Relaxed structures from a DFT study of SiMe2Cl2 adsorbed on fluorinated α-Al2O3(0001), with 15.3 bridging F per nm²

They can include metastable forms and reference structures, such as a clean host or a free molecule. Learned potentials proposed many of the starting structures, and made any amorphous part.

A slab (Al42C2Cl2F42H6O42Si), relaxed in r2SCAN+rVV10 with the first 28 atoms held:
137
Lattice="12.5758 0 0 -6.2879 10.891 0 0 0 27" pbc="T T F"
F 10.91 0.639 5
F 1.387 1.123 5.001
F 3.873 1.349 5.001
F 6.419 2.195 5.001
F 9.472 2.679 5
F -0.618 2.905 5
F 1.928 3.751 5
F 4.981 4.235 5
F 7.466 4.461 5
F -2.563 5.307 5
F 0.489 5.791 5
F 2.975 6.017 5
F 5.521 6.863 5
F -4.002 7.347 5
F -1.516 7.573 5
F 1.03 8.419 5.001
F 4.082 8.903 5
F 6.568 9.129 5
F -3.462 9.975 5
F -0.409 10.459 5
F 2.077 10.684 5
Al 5.391 1.038 5.824
Al 0.899 2.593 5.824
Al 8.984 4.149 5.824
Al 4.492 5.705 5.824
Al 0.001 7.261 5.824
Al -4.49 8.817 5.824
Al 3.594 10.373 5.824
Al 2.696 0.519 6.153
Al 10.78 2.075 6.152
Al 6.289 3.631 6.152
Al 1.797 5.187 6.152
Al -2.694 6.742 6.152
Al 5.39 8.298 6.152
Al 0.899 9.854 6.153
O 4.28 0.076 7.066
O 6.778 0.556 7.066
O 9.605 0.924 7.065
O -0.212 1.632 7.066
O 2.287 2.112 7.066
O 5.113 2.48 7.066
O 7.873 3.188 7.066
O 10.371 3.668 7.065
O 0.622 4.035 7.065
O 3.382 4.744 7.065
O 5.88 5.224 7.065
O 8.707 5.592 7.065
O -1.11 6.3 7.065
O 1.389 6.78 7.066
O 4.215 7.147 7.066
O 6.975 7.856 7.065
O -3.103 8.336 7.066
O -0.276 8.704 7.066
O 2.484 9.411 7.067
O 4.982 9.891 7.066
O -4.767 10.259 7.066
Al 0.001 0 7.881
Al 8.086 1.556 7.88
Al 3.593 3.112 7.88
Al -0.897 4.668 7.881
Al 7.187 6.224 7.878
Al 2.695 7.779 7.884
Al -1.795 9.335 7.881
Al 5.39 1.037 8.425
Al 0.899 2.593 8.426
Al 8.985 4.149 8.425
Al 4.492 5.706 8.425
Al 0.001 7.261 8.425
Al -4.49 8.817 8.425
Al 3.593 10.372 8.426
O 8.361 0.115 9.239
O 11.188 0.481 9.242
O 1.112 0.961 9.242
O 3.871 1.668 9.243
O 6.696 2.039 9.241
O 9.197 2.517 9.242
O -0.623 3.223 9.24
O 2.207 3.594 9.241
O 4.707 4.073 9.241
O 7.464 4.78 9.241
O -2.286 5.15 9.242
O 0.213 5.628 9.239
O 2.972 6.337 9.242
O 5.8 6.706 9.241
O 8.3 7.185 9.242
O -1.519 7.892 9.242
O 1.307 8.262 9.242
O 3.808 8.74 9.243
O 6.566 9.447 9.242
O -3.184 9.818 9.243
O -0.684 10.297 9.241
Al 2.695 0.518 10.164
Al 10.78 2.074 10.163
Al 6.289 3.63 10.159
Al 1.796 5.187 10.161
Al -2.692 6.742 10.163
Al 5.39 8.298 10.161
Al 0.899 9.855 10.161
Al 0 -0.001 10.477
Al 8.085 1.556 10.475
Al 3.593 3.111 10.475
Al -0.897 4.667 10.477
Al 7.19 6.225 10.472
Al 2.693 7.781 10.484
Al -1.795 9.335 10.477
F 7.054 0.404 11.309
F 9.599 1.243 11.311
F -0.486 1.467 11.311
F 2.566 1.957 11.312
F 5.108 2.804 11.313
F 7.598 3.025 11.31
F -1.926 3.512 11.311
F 0.62 4.345 11.3
F 3.114 4.584 11.307
F 6.16 5.07 11.309
F 8.701 5.91 11.311
F -1.382 6.135 11.31
F 1.662 6.621 11.306
F 4.213 7.459 11.307
F 6.7 7.688 11.313
F -2.824 8.18 11.311
F -0.28 9.023 11.31
F 2.213 9.259 11.301
F 5.261 9.733 11.312
F -4.773 10.577 11.312
F -2.282 10.803 11.312
H 4.563 5.622 13.177
C 4.641 5.648 14.263
Cl 2.512 8.005 14.279
Cl 1.577 4.816 14.424
H 5.426 6.358 14.533
H 4.934 4.655 14.611
Si 3.032 6.149 15.014
C 3.038 6.236 16.86
H 2.06 6.539 17.235
H 3.778 6.961 17.203
H 3.283 5.261 17.284

A slab (Al42C2Cl2F42H6O42Si), relaxed in r2SCAN+rVV10 with the first 28 atoms held:
137
Lattice="12.5758 0 0 -6.2879 10.891 0 0 0 27" pbc="T T F"
F 10.91 0.639 5
F 1.387 1.123 5.001
F 3.873 1.349 5.001
F 6.419 2.195 5.001
F 9.472 2.679 5
F -0.618 2.905 5
F 1.928 3.751 5
F 4.981 4.235 5
F 7.466 4.461 5
F -2.563 5.307 5
F 0.489 5.791 5
F 2.975 6.017 5
F 5.521 6.863 5
F -4.002 7.347 5
F -1.516 7.573 5
F 1.03 8.419 5.001
F 4.082 8.903 5
F 6.568 9.129 5
F -3.462 9.975 5
F -0.409 10.459 5
F 2.077 10.684 5
Al 5.391 1.038 5.824
Al 0.899 2.593 5.824
Al 8.984 4.149 5.824
Al 4.492 5.705 5.824
Al 0.001 7.261 5.824
Al -4.49 8.817 5.824
Al 3.594 10.373 5.824
Al 2.696 0.519 6.153
Al 10.78 2.074 6.152
Al 6.289 3.631 6.152
Al 1.797 5.187 6.152
Al -2.694 6.742 6.152
Al 5.39 8.298 6.152
Al 0.899 9.854 6.153
O 4.28 0.076 7.066
O 6.778 0.557 7.066
O 9.605 0.924 7.065
O -0.211 1.632 7.066
O 2.287 2.112 7.066
O 5.113 2.48 7.066
O 7.873 3.188 7.066
O 10.371 3.668 7.066
O 0.622 4.035 7.065
O 3.381 4.744 7.065
O 5.88 5.223 7.065
O 8.707 5.591 7.065
O -1.11 6.3 7.065
O 1.389 6.779 7.066
O 4.215 7.147 7.066
O 6.975 7.856 7.065
O -3.102 8.336 7.065
O -0.276 8.704 7.066
O 2.483 9.411 7.067
O 4.981 9.891 7.066
O -4.767 10.259 7.066
Al 0.001 -0.001 7.882
Al 8.086 1.556 7.88
Al 3.593 3.112 7.879
Al -0.898 4.668 7.88
Al 7.187 6.224 7.879
Al 2.695 7.779 7.884
Al -1.796 9.335 7.881
Al 5.39 1.037 8.425
Al 0.898 2.592 8.425
Al 8.984 4.149 8.425
Al 4.492 5.706 8.425
Al 0.001 7.261 8.425
Al -4.49 8.817 8.425
Al 3.594 10.371 8.426
O 8.361 0.115 9.239
O 11.188 0.483 9.241
O 1.112 0.961 9.243
O 3.87 1.668 9.242
O 6.696 2.039 9.242
O 9.196 2.518 9.242
O -0.622 3.224 9.241
O 2.206 3.594 9.241
O 4.705 4.073 9.242
O 7.463 4.78 9.241
O -2.286 5.15 9.241
O 0.213 5.628 9.24
O 2.972 6.336 9.242
O 5.8 6.705 9.24
O 8.301 7.184 9.239
O -1.519 7.892 9.242
O 1.307 8.261 9.242
O 3.807 8.739 9.243
O 6.566 9.448 9.24
O -3.184 9.817 9.242
O -0.685 10.296 9.241
Al 2.694 0.517 10.163
Al 10.78 2.074 10.163
Al 6.289 3.631 10.16
Al 1.795 5.187 10.158
Al -2.693 6.742 10.162
Al 5.391 8.298 10.163
Al 0.899 9.855 10.161
Al 8.085 1.556 10.476
Al 3.593 3.11 10.473
Al -0.898 4.667 10.475
Al 7.19 6.226 10.473
Al 2.694 7.781 10.484
Al -1.795 9.335 10.477
Al 6.287 10.89 10.478
F 7.053 0.404 11.309
F 9.599 1.244 11.311
F -0.486 1.468 11.311
F 2.566 1.957 11.312
F 5.106 2.804 11.314
F 7.597 3.025 11.311
F -1.927 3.513 11.311
F 0.618 4.352 11.309
F 3.107 4.58 11.31
F 6.16 5.071 11.31
F 8.702 5.91 11.31
F -1.383 6.135 11.31
F 1.662 6.621 11.305
F 4.214 7.456 11.309
F 6.705 7.694 11.303
F -2.824 8.18 11.311
F -0.28 9.023 11.311
F 2.212 9.258 11.301
F 5.255 9.735 11.306
F -4.773 10.577 11.312
F -2.282 10.804 11.311
H 4.526 5.552 13.192
C 4.483 5.483 14.278
Cl 2.515 7.979 14.282
Cl 5.816 8.364 14.439
H 3.652 4.828 14.549
H 5.413 5.031 14.63
Si 4.255 7.154 15.023
C 4.16 7.164 16.869
H 3.325 6.548 17.208
H 4.015 8.178 17.243
H 5.082 6.767 17.298

A slab (Al42C2Cl2F42H6O42Si), relaxed in r2SCAN+rVV10 with the first 28 atoms held:
137
Lattice="12.5758 0 0 -6.2879 10.891 0 0 0 27" pbc="T T F"
F 10.91 0.639 5
F 1.387 1.123 5.001
F 3.873 1.349 5.001
F 6.419 2.195 5.001
F 9.472 2.679 5
F -0.618 2.905 5
F 1.928 3.751 5
F 4.981 4.235 5
F 7.466 4.461 5
F -2.563 5.307 5
F 0.489 5.791 5
F 2.975 6.017 5
F 5.521 6.863 5
F -4.002 7.347 5
F -1.516 7.573 5
F 1.03 8.419 5.001
F 4.082 8.903 5
F 6.568 9.129 5
F -3.462 9.975 5
F -0.409 10.459 5
F 2.077 10.684 5
Al 5.391 1.038 5.824
Al 0.899 2.593 5.824
Al 8.984 4.149 5.824
Al 4.492 5.705 5.824
Al 0.001 7.261 5.824
Al -4.49 8.817 5.824
Al 3.594 10.373 5.824
Al 2.696 0.519 6.153
Al 10.78 2.074 6.153
Al 6.289 3.631 6.153
Al 1.797 5.186 6.152
Al -2.694 6.742 6.152
Al 5.39 8.299 6.152
Al 0.899 9.854 6.153
O 4.28 0.076 7.066
O 6.778 0.557 7.066
O 9.605 0.924 7.066
O -0.211 1.632 7.065
O 2.287 2.112 7.066
O 5.113 2.48 7.066
O 7.873 3.188 7.066
O 10.371 3.668 7.066
O 0.622 4.036 7.066
O 3.381 4.744 7.066
O 5.88 5.224 7.066
O 8.707 5.592 7.065
O -1.11 6.3 7.066
O 1.389 6.779 7.066
O 4.215 7.147 7.066
O 6.975 7.856 7.065
O -3.103 8.335 7.065
O -0.276 8.703 7.066
O 2.483 9.412 7.066
O 4.982 9.891 7.065
O -4.768 10.259 7.066
Al 0 0 7.881
Al 8.086 1.556 7.885
Al 3.594 3.112 7.879
Al -0.897 4.668 7.882
Al 7.187 6.224 7.879
Al 2.695 7.78 7.882
Al -1.796 9.335 7.88
Al 5.391 1.036 8.425
Al 0.899 2.593 8.425
Al 8.984 4.149 8.425
Al 4.491 5.707 8.425
Al 0.001 7.26 8.426
Al -4.491 8.817 8.425
Al 3.594 10.373 8.426
O 8.361 0.113 9.242
O 11.191 0.482 9.239
O 1.114 0.962 9.241
O 3.871 1.669 9.242
O 6.697 2.038 9.242
O 9.196 2.518 9.243
O -0.621 3.225 9.241
O 2.206 3.594 9.242
O 4.705 4.073 9.241
O 7.463 4.782 9.239
O -2.286 5.15 9.242
O 0.214 5.629 9.242
O 2.972 6.336 9.243
O 5.799 6.707 9.241
O 8.299 7.185 9.241
O -1.52 7.891 9.242
O 1.307 8.261 9.242
O 3.807 8.741 9.242
O 6.566 9.448 9.242
O -3.184 9.817 9.241
O -0.685 10.295 9.24
Al 2.695 0.518 10.16
Al 10.782 2.074 10.162
Al 6.29 3.631 10.153
Al 1.797 5.188 10.164
Al -2.694 6.741 10.164
Al 5.39 8.299 10.164
Al 0.899 9.854 10.162
Al 0.001 0 10.477
Al 8.088 1.556 10.487
Al 3.592 3.113 10.473
Al -0.898 4.667 10.478
Al 7.187 6.226 10.474
Al 2.695 7.781 10.478
Al -1.796 9.332 10.474
F 7.046 0.402 11.305
F 9.61 1.232 11.299
F -0.48 1.471 11.308
F 2.57 1.956 11.313
F 5.108 2.801 11.313
F 7.596 3.032 11.306
F -1.927 3.511 11.309
F 0.618 4.354 11.311
F 3.109 4.579 11.312
F 6.155 5.069 11.307
F 8.7 5.909 11.31
F -1.384 6.136 11.311
F 1.667 6.625 11.312
F 4.21 7.466 11.311
F 6.701 7.692 11.311
F -2.826 8.18 11.31
F -0.283 9.023 11.312
F 2.207 9.25 11.31
F 5.26 9.737 11.31
F -4.771 10.578 11.31
F -2.282 10.802 11.307
H 5.253 0.971 13.209
H 6.132 3.98 13.62
Cl 8.39 1.568 14.245
C 5.302 0.834 14.289
H -0.701 10.691 14.492
H 4.309 1.008 14.708
C 6.16 3.789 14.693
Si 6.526 2.008 15.018
H 5.192 4.061 15.12
H 6.923 4.428 15.139
Cl 6.618 1.707 17.051

A slab (Al42C2Cl2F42H6O42Si), relaxed in r2SCAN+rVV10 with the first 28 atoms held:
137
Lattice="12.5758 0 0 -6.2879 10.891 0 0 0 27" pbc="T T F"
F 10.91 0.639 5
F 1.387 1.123 5.001
F 3.873 1.349 5.001
F 6.419 2.195 5.001
F 9.472 2.679 5
F -0.618 2.905 5
F 1.928 3.751 5
F 4.981 4.235 5
F 7.466 4.461 5
F -2.563 5.307 5
F 0.489 5.791 5
F 2.975 6.017 5
F 5.521 6.863 5
F -4.002 7.347 5
F -1.516 7.573 5
F 1.03 8.419 5.001
F 4.082 8.903 5
F 6.568 9.129 5
F -3.462 9.975 5
F -0.409 10.459 5
F 2.077 10.684 5
Al 5.391 1.038 5.824
Al 0.899 2.593 5.824
Al 8.984 4.149 5.824
Al 4.492 5.705 5.824
Al 0.001 7.261 5.824
Al -4.49 8.817 5.824
Al 3.594 10.373 5.824
Al 2.696 0.518 6.153
Al 10.78 2.075 6.152
Al 6.289 3.631 6.152
Al 1.797 5.187 6.152
Al -2.694 6.742 6.153
Al 5.39 8.298 6.152
Al 0.899 9.854 6.153
O 4.28 0.076 7.067
O 6.778 0.556 7.066
O 9.605 0.924 7.066
O -0.211 1.632 7.066
O 2.287 2.112 7.066
O 5.114 2.48 7.066
O 7.873 3.188 7.066
O 10.371 3.667 7.066
O 0.622 4.035 7.066
O 3.381 4.744 7.065
O 5.88 5.224 7.066
O 8.706 5.591 7.065
O -1.11 6.3 7.066
O 1.389 6.779 7.065
O 4.215 7.147 7.066
O 6.974 7.856 7.065
O -3.103 8.336 7.066
O -0.276 8.704 7.066
O 2.484 9.412 7.066
O 4.982 9.892 7.066
O -4.767 10.259 7.066
Al 0.001 0 7.881
Al 8.086 1.556 7.88
Al 3.594 3.112 7.879
Al -0.898 4.668 7.882
Al 7.187 6.224 7.881
Al 2.696 7.779 7.881
Al -1.795 9.335 7.885
Al 5.391 1.036 8.425
Al 0.898 2.594 8.425
Al 8.984 4.149 8.425
Al 4.492 5.706 8.426
Al 0.001 7.261 8.426
Al -4.49 8.816 8.426
Al 3.595 10.372 8.426
O 8.362 0.113 9.241
O 11.189 0.483 9.242
O 1.113 0.962 9.242
O 3.87 1.669 9.241
O 6.697 2.038 9.242
O 9.197 2.517 9.242
O -0.621 3.224 9.242
O 2.205 3.594 9.242
O 4.706 4.073 9.241
O 7.463 4.779 9.241
O -2.285 5.149 9.241
O 0.214 5.629 9.242
O 2.973 6.335 9.242
O 5.799 6.705 9.242
O 8.297 7.182 9.239
O -1.519 7.892 9.241
O 1.31 8.261 9.24
O 3.809 8.74 9.242
O 6.566 9.448 9.243
O -3.183 9.818 9.243
O -0.685 10.297 9.243
Al 2.696 0.518 10.155
Al 10.781 2.075 10.164
Al 6.29 3.631 10.161
Al 1.797 5.188 10.164
Al -2.695 6.741 10.162
Al 5.391 8.297 10.164
Al 0.9 9.852 10.16
Al 0.001 0 10.476
Al 8.087 1.556 10.475
Al 3.592 3.114 10.472
Al -0.898 4.669 10.478
Al 7.187 6.223 10.477
Al 2.697 7.78 10.477
Al -1.795 9.331 10.487
F 7.056 0.4 11.309
F 9.6 1.242 11.311
F -0.483 1.468 11.312
F 2.568 1.956 11.311
F 5.105 2.797 11.31
F 7.596 3.021 11.313
F -1.926 3.512 11.311
F 0.617 4.354 11.311
F 3.108 4.579 11.312
F 6.157 5.066 11.31
F 8.701 5.904 11.307
F -1.384 6.138 11.309
F 1.667 6.625 11.31
F 4.211 7.465 11.311
F 6.702 7.691 11.31
F -2.839 8.177 11.298
F -0.274 9.017 11.303
F 2.213 9.251 11.308
F 5.262 9.736 11.312
F -4.77 10.58 11.311
F -2.28 10.81 11.311
H 5.489 1.156 13.226
H 2.377 0.65 13.593
C 5.597 1.096 14.309
Cl -1.805 9.012 14.267
H 6.583 0.686 14.536
C 2.55 0.61 14.669
H 5.54 2.106 14.722
Si 4.268 0.032 15.022
H 2.393 1.607 15.084
H -4.47 10.825 15.112
Cl -1.761 10.807 17.06
